Relaxed crystal structures

MgGe(BO3)2 (P312), relaxed in r2SCAN:
{"group": "P312", "cell": {"a": 4.53, "c": 4.966}, "sites": [["Ge", "1c", "1/3", "2/3", 0], ["Mg", "1f", "2/3", "1/3", 0.5], ["B", "2g", 0, 0, 0.2332], ["O", "6l", 0.2942, -0.0185, 0.2338]]}

MgGe(BO3)2 (P-31c), relaxed in r2SCAN:
{"group": "P-31c", "cell": {"a": 4.571, "c": 9.705}, "sites": [["Ge", "2b", 0, 0, 0], ["Mg", "2c", "1/3", "2/3", 0.25], ["B", "4f", "2/3", "1/3", 0.108], ["O", "12i", -0.0436, 0.3126, 0.1144]]}

MgAl2GeO6 (R3), relaxed in r2SCAN:
{"group": "R3", "cell": {"a": 4.868, "c": 13.146}, "sites": [["Ge", "3a", 0, 0, 0.153], ["Al", "3a", 0, 0, 0.3551], ["Al", "3a", 0, 0, 0.6534], ["Mg", "3a", 0, 0, 0.8644], ["O", "9b", 0.2792, -0.0274, 0.2558], ["O", "9b", -0.3202, -0.0084, 0.7515]]}

Mg2GeSiO6 (R3), relaxed in r2SCAN:
{"group": "R3", "cell": {"a": 4.842, "c": 13.625}, "sites": [["Mg", "3a", 0, 0, 0.359], ["Mg", "3a", 0, 0, 0.6405], ["Ge", "3a", 0, 0, 0.1557], ["Si", "3a", 0, 0, 0.8446], ["O", "9b", 0.3329, 0.042, 0.2437], ["O", "9b", -0.3046, -0.0187, 0.7596]]}

MgGe(BO3)2 (P2/c), relaxed in r2SCAN:
{"group": "P2/c", "cell": {"a": 5.464, "b": 4.588, "c": 7.121, "beta": 104.19}, "sites": [["Ge", "2a", 0, 0, 0], ["Mg", "2b", 0.5, 0.5, 0], ["B", "2e", 0, 0.5185, 0.25], ["B", "2f", 0.5, 0.0244, 0.25], ["O", "2e", 0, 0.2127, 0.25], ["O", "2f", 0.5, 0.3142, 0.25], ["O", "4g", 0.1324, 0.6672, 0.4089], ["O", "4g", 0.6709, 0.1345, 0.8921]]}

MgGe(BO3)2 (C2/c), relaxed in r2SCAN:
{"group": "C2/c", "cell": {"a": 8.847, "b": 7.99, "c": 4.761, "beta": 106.63}, "sites": [["Ge", "4e", 0, 0.8906, 0.25], ["Mg", "4e", 0, 0.3369, 0.25], ["B", "8f", 0.2956, 0.0853, 0.2285], ["O", "8f", 0.1176, 0.0843, 0.1401], ["O", "8f", 0.367, 0.2435, 0.3479], ["O", "8f", 0.352, 0.0351, -0.0209]]}
